Relaxed structures from a DFT study of these cases:
- a top Cu atom (originally bonded to 1 O) carrying 1 HCOO (the surface has 1 H on its O atoms) on bare Cu2O(111)
- the etch reaction 1/2 Cu2O(s) + HCOOH(g) → Cu(HCOO)(g) + 0.5 H2O(g) of bulk Cu2O (Pn-3m)
- the vacancy left by removing a top Cu atom (originally bonded to 1 O) and putting 1 H in its place on bare Cu2O(111)
- the reaction Cu* + HCOOH(g) → Cu vacancy holding 1 H + Cu(HCOO)(g) at a top Cu atom (originally bonded to 1 O) on bare Cu2O(111)
- the reaction Cu* + HCOOH(g) → Cu(HCOO)* + H* (on O) at a top Cu atom (originally bonded to 1 O) on bare Cu2O(111)
- the reaction Cu(HCOO)* + H* (on O) → Cu vacancy holding 1 H + Cu(HCOO)(g) at a top Cu atom (originally bonded to 1 O) on bare Cu2O(111)

They can include metastable forms and reference structures, such as a clean host or a free molecule. Learned potentials proposed many of the starting structures, and made any amorphous part.

A slab (Cu63HO32, net moment 2 μB), relaxed in r2SCAN+rVV10 with the first 48 atoms held:
96
Lattice="11.9648 0 0 -5.9824 10.3618 0 0 0 27.5" pbc="T T F"
O 3.5 1.739 6
O 9.482 1.739 6
O 0.509 6.92 6
O 6.491 6.92 6
Cu -1.04 2.603 6.627
Cu 4.942 2.603 6.627
Cu -4.031 7.784 6.627
Cu 1.951 7.784 6.627
Cu 3.378 0.077 6.687
Cu 9.361 0.077 6.687
Cu 2.124 2.662 6.716
Cu 8.107 2.662 6.716
Cu 0.387 5.258 6.687
Cu 6.369 5.258 6.687
Cu -0.867 7.843 6.716
Cu 5.116 7.843 6.716
O 0.505 3.472 7.111
O 6.487 3.472 7.111
O -2.486 8.653 7.111
O 3.496 8.653 7.111
Cu -2.011 4.684 7.224
Cu 3.971 4.684 7.224
Cu -5.002 9.865 7.224
Cu 0.98 9.865 7.224
O -0.15 0.395 8.472
O 5.833 0.395 8.472
O -3.141 5.576 8.472
O 2.841 5.576 8.472
Cu 0.05 3.676 8.914
Cu 6.032 3.676 8.914
Cu -2.941 8.857 8.914
Cu 3.041 8.857 8.914
Cu 1.334 1.229 9.211
Cu 4.325 1.218 9.158
Cu 7.316 1.229 9.211
Cu 10.307 1.218 9.158
Cu -1.658 6.41 9.211
Cu 1.334 6.399 9.158
Cu 4.325 6.41 9.211
Cu 7.316 6.399 9.158
Cu 2.772 3.872 9.252
Cu 8.754 3.872 9.252
Cu -0.219 9.053 9.252
Cu 5.763 9.053 9.252
O 2.842 2.11 9.836
O 8.824 2.11 9.836
O -0.149 7.291 9.836
O 5.833 7.291 9.836
O -0.175 3.734 10.75
O 5.634 4.025 10.652
O 2.704 8.861 10.736
O -3.254 9.109 10.728
Cu -0.211 1.924 11.193
Cu 7.203 4.783 11.334
Cu -1.75 10.035 11.304
Cu 1.312 9.952 11.296
Cu 5.733 2.299 11.359
Cu -1.668 4.646 11.355
Cu -3.213 7.372 11.38
Cu 1.303 4.576 11.538
Cu 4.168 4.788 11.537
Cu 2.689 7.152 11.504
Cu 4.169 9.739 11.471
Cu -4.778 9.859 11.491
Cu 8.64 1.957 11.684
Cu 2.946 2.153 11.689
Cu -0.217 6.986 11.662
Cu 5.816 7.307 11.683
O 5.788 0.528 11.871
O -3.172 5.59 11.896
O 11.619 0.277 12.149
O 2.681 5.506 12.303
Cu -0.216 9.692 13.348
Cu 6.997 3.227 13.401
Cu -0.384 1.494 13.539
O 8.342 1.891 13.519
O 3.174 2.169 13.542
Cu 4.669 3.307 13.49
Cu 5.926 5.328 13.471
O -0.319 6.648 13.499
O 5.81 7.23 13.534
Cu 8.35 0.063 13.719
Cu 3.134 0.322 13.719
Cu 8.665 5.15 13.682
Cu 4.147 8.018 13.68
Cu -4.533 8.098 13.695
Cu -0.3 4.814 13.797
Cu 1.146 7.744 13.8
Cu -1.697 7.842 13.813
Cu 1.519 2.88 13.916
O -3.038 8.962 14.231
Cu 9.791 2.881 14.257
O 2.585 8.716 14.258
O -0.249 3.097 14.501
O 8.956 4.394 15.325
H 8.134 4.175 15.779

A slab (Cu63HO32), relaxed in r2SCAN+rVV10 with the first 48 atoms held:
96
Lattice="11.9648 0 0 -5.9824 10.3618 0 0 0 27.5" pbc="T T F"
O 3.5 1.739 6
O 9.482 1.739 6
O 0.509 6.92 6
O 6.491 6.92 6
Cu -1.04 2.603 6.627
Cu 4.942 2.603 6.627
Cu -4.031 7.784 6.627
Cu 1.951 7.784 6.627
Cu 3.378 0.077 6.687
Cu 9.361 0.077 6.687
Cu 2.124 2.662 6.716
Cu 8.107 2.662 6.716
Cu 0.387 5.258 6.687
Cu 6.369 5.258 6.687
Cu -0.867 7.843 6.716
Cu 5.116 7.843 6.716
O 0.505 3.472 7.111
O 6.487 3.472 7.111
O -2.486 8.653 7.111
O 3.496 8.653 7.111
Cu -2.011 4.684 7.224
Cu 3.971 4.684 7.224
Cu -5.002 9.865 7.224
Cu 0.98 9.865 7.224
O -0.15 0.395 8.472
O 5.833 0.395 8.472
O -3.141 5.576 8.472
O 2.841 5.576 8.472
Cu 0.05 3.676 8.914
Cu 6.032 3.676 8.914
Cu -2.941 8.857 8.914
Cu 3.041 8.857 8.914
Cu 1.334 1.229 9.211
Cu 4.325 1.218 9.158
Cu 7.316 1.229 9.211
Cu 10.307 1.218 9.158
Cu -1.658 6.41 9.211
Cu 1.334 6.399 9.158
Cu 4.325 6.41 9.211
Cu 7.316 6.399 9.158
Cu 2.772 3.872 9.252
Cu 8.754 3.872 9.252
Cu -0.219 9.053 9.252
Cu 5.763 9.053 9.252
O 2.842 2.11 9.836
O 8.824 2.11 9.836
O -0.149 7.291 9.836
O 5.833 7.291 9.836
O 5.73 3.831 10.732
O -0.328 3.879 10.735
O 2.63 9.088 10.716
O -3.118 8.924 10.757
Cu -0.22 2.12 11.334
Cu 4.227 9.85 11.296
Cu 4.239 4.723 11.376
Cu 1.166 4.762 11.397
Cu 2.653 7.359 11.382
Cu 5.744 2.108 11.464
Cu 7.239 4.678 11.453
Cu -1.812 4.763 11.453
Cu -3.188 7.216 11.538
Cu -4.603 9.803 11.453
Cu -1.675 9.849 11.53
Cu 1.129 9.92 11.462
Cu 2.61 1.983 11.651
Cu 8.644 2.145 11.682
Cu -0.29 7.332 11.675
Cu 5.761 7.444 11.664
O -0.185 0.333 11.872
O 2.719 5.602 11.97
O 5.703 0.449 12.208
O 8.671 5.515 12.207
Cu 10.824 0.767 13.442
Cu -0.396 5.847 13.442
O 2.405 1.963 13.484
O 8.468 2.221 13.541
O 5.624 7.588 13.499
Cu 0.968 7.948 13.55
Cu -1.498 8.002 13.542
Cu 6.869 3.142 13.614
Cu 2.733 0.149 13.652
Cu 0.822 2.897 13.729
Cu 3.885 3.056 13.662
Cu 5.429 5.76 13.68
Cu -4.603 8.213 13.66
Cu 3.971 8.409 13.722
Cu 8.454 0.39 13.82
Cu 2.756 5.846 13.815
Cu 10.067 3.085 13.873
O 5.353 4.007 14.062
O -2.994 8.817 14.215
O 2.342 9.009 14.243
O -0.454 4.109 14.344
Cu 0.967 4.91 15.227
O 2.521 5.796 15.683
H 2.354 6.686 16.018

A slab (Cu63HO32, net moment 2 μB), relaxed in r2SCAN+rVV10 with the first 48 atoms held:
96
Lattice="11.9648 0 0 -5.9824 10.3618 0 0 0 27.5" pbc="T T F"
O 3.5 1.739 6
O 9.482 1.739 6
O 0.509 6.92 6
O 6.491 6.92 6
Cu -1.04 2.603 6.627
Cu 4.942 2.603 6.627
Cu -4.031 7.784 6.627
Cu 1.951 7.784 6.627
Cu 3.378 0.077 6.687
Cu 9.361 0.077 6.687
Cu 2.124 2.662 6.716
Cu 8.107 2.662 6.716
Cu 0.387 5.258 6.687
Cu 6.369 5.258 6.687
Cu -0.867 7.843 6.716
Cu 5.116 7.843 6.716
O 0.505 3.472 7.111
O 6.487 3.472 7.111
O -2.486 8.653 7.111
O 3.496 8.653 7.111
Cu -2.011 4.684 7.224
Cu 3.971 4.684 7.224
Cu -5.002 9.865 7.224
Cu 0.98 9.865 7.224
O -0.15 0.395 8.472
O 5.833 0.395 8.472
O -3.141 5.576 8.472
O 2.841 5.576 8.472
Cu 0.05 3.676 8.914
Cu 6.032 3.676 8.914
Cu -2.941 8.857 8.914
Cu 3.041 8.857 8.914
Cu 1.334 1.229 9.211
Cu 4.325 1.218 9.158
Cu 7.316 1.229 9.211
Cu 10.307 1.218 9.158
Cu -1.658 6.41 9.211
Cu 1.334 6.399 9.158
Cu 4.325 6.41 9.211
Cu 7.316 6.399 9.158
Cu 2.772 3.872 9.252
Cu 8.754 3.872 9.252
Cu -0.219 9.053 9.252
Cu 5.763 9.053 9.252
O 2.842 2.11 9.836
O 8.824 2.11 9.836
O -0.149 7.291 9.836
O 5.833 7.291 9.836
O 5.732 3.829 10.733
O -0.332 3.88 10.735
O 2.627 9.093 10.714
O -3.112 8.924 10.76
Cu -0.22 2.12 11.331
Cu 4.227 9.85 11.294
Cu 4.242 4.725 11.375
Cu 1.167 4.76 11.392
Cu 2.654 7.362 11.376
Cu 5.747 2.108 11.469
Cu 7.24 4.677 11.455
Cu -1.815 4.763 11.455
Cu -3.186 7.216 11.543
Cu -4.602 9.799 11.453
Cu -1.673 9.851 11.538
Cu 1.129 9.924 11.467
Cu 2.606 1.984 11.651
Cu 8.641 2.145 11.681
Cu -0.289 7.337 11.674
Cu 5.759 7.445 11.664
O -0.182 0.332 11.866
O 2.719 5.604 11.963
O 5.703 0.452 12.219
O 8.669 5.517 12.212
Cu 10.824 0.77 13.435
Cu -0.392 5.849 13.438
O 2.398 1.961 13.484
O 8.462 2.223 13.541
O 5.626 7.586 13.5
Cu -1.5 8.004 13.54
Cu 0.97 7.952 13.548
Cu 2.735 0.148 13.641
Cu 6.861 3.141 13.604
Cu 0.815 2.895 13.728
Cu 3.875 3.058 13.659
Cu 5.42 5.758 13.676
Cu -4.601 8.212 13.65
Cu 3.974 8.413 13.722
Cu 8.455 0.389 13.816
Cu 2.755 5.844 13.806
Cu 10.064 3.088 13.865
O 5.347 4.005 14.058
O -2.994 8.818 14.211
O 2.343 9.009 14.245
O -0.458 4.112 14.343
Cu 0.969 4.908 15.223
O 2.524 5.793 15.675
H 2.359 6.683 16.009

A slab (Cu63HO32), relaxed in r2SCAN+rVV10 with the first 48 atoms held:
96
Lattice="11.9648 0 0 -5.9824 10.3618 0 0 0 27.5" pbc="T T F"
O 3.5 1.739 6
O 9.482 1.739 6
O 0.509 6.92 6
O 6.491 6.92 6
Cu -1.04 2.603 6.627
Cu 4.942 2.603 6.627
Cu -4.031 7.784 6.627
Cu 1.951 7.784 6.627
Cu 3.378 0.077 6.687
Cu 9.361 0.077 6.687
Cu 2.124 2.662 6.716
Cu 8.107 2.662 6.716
Cu 0.387 5.258 6.687
Cu 6.369 5.258 6.687
Cu -0.867 7.843 6.716
Cu 5.116 7.843 6.716
O 0.505 3.472 7.111
O 6.487 3.472 7.111
O -2.486 8.653 7.111
O 3.496 8.653 7.111
Cu -2.011 4.684 7.224
Cu 3.971 4.684 7.224
Cu -5.002 9.865 7.224
Cu 0.98 9.865 7.224
O -0.15 0.395 8.472
O 5.833 0.395 8.472
O -3.141 5.576 8.472
O 2.841 5.576 8.472
Cu 0.05 3.676 8.914
Cu 6.032 3.676 8.914
Cu -2.941 8.857 8.914
Cu 3.041 8.857 8.914
Cu 1.334 1.229 9.211
Cu 4.325 1.218 9.158
Cu 7.316 1.229 9.211
Cu 10.307 1.218 9.158
Cu -1.658 6.41 9.211
Cu 1.334 6.399 9.158
Cu 4.325 6.41 9.211
Cu 7.316 6.399 9.158
Cu 2.772 3.872 9.252
Cu 8.754 3.872 9.252
Cu -0.219 9.053 9.252
Cu 5.763 9.053 9.252
O 2.842 2.11 9.836
O 8.824 2.11 9.836
O -0.149 7.291 9.836
O 5.833 7.291 9.836
O 5.671 3.68 10.706
O -0.21 3.924 10.732
O -3.194 8.937 10.75
O 2.672 9.132 10.71
Cu 1.278 4.847 11.341
Cu -4.683 9.913 11.281
Cu -0.231 2.199 11.397
Cu 7.185 4.566 11.36
Cu -3.192 7.211 11.444
Cu 2.707 7.423 11.438
Cu 4.193 9.98 11.365
Cu 5.646 1.966 11.481
Cu -1.748 4.644 11.483
Cu 4.28 4.647 11.484
Cu -1.702 9.765 11.533
Cu 1.173 9.89 11.544
Cu 2.758 1.793 11.65
Cu 8.74 2.16 11.677
Cu 5.673 7.088 11.666
Cu -0.152 7.249 11.671
O -0.221 0.443 11.918
O 2.812 5.672 11.986
O 8.673 5.47 12.083
O 5.68 0.33 12.27
Cu 6.774 2.949 13.399
Cu 5.99 9.718 13.439
O 2.781 1.576 13.497
O 8.57 2.26 13.521
Cu 4.309 2.754 13.483
O 5.495 6.821 13.488
O -0.129 7.138 13.512
Cu 2.723 4.613 13.557
Cu 1.395 8.181 13.642
Cu 8.729 0.439 13.688
Cu -1.696 3.003 13.69
Cu -1.829 7.85 13.719
Cu 4.176 8.062 13.727
Cu 5.364 4.868 13.794
Cu 7.949 5.185 13.755
Cu -0.003 5.307 13.762
Cu -3.461 10.145 13.835
Cu 1.349 2.655 13.854
Cu 7.059 7.684 13.955
O -0.101 3.595 14.323
O 2.819 9.105 14.261
O -3.366 8.453 14.457
O 6.829 5.023 15.201
H 7.018 4.268 15.77
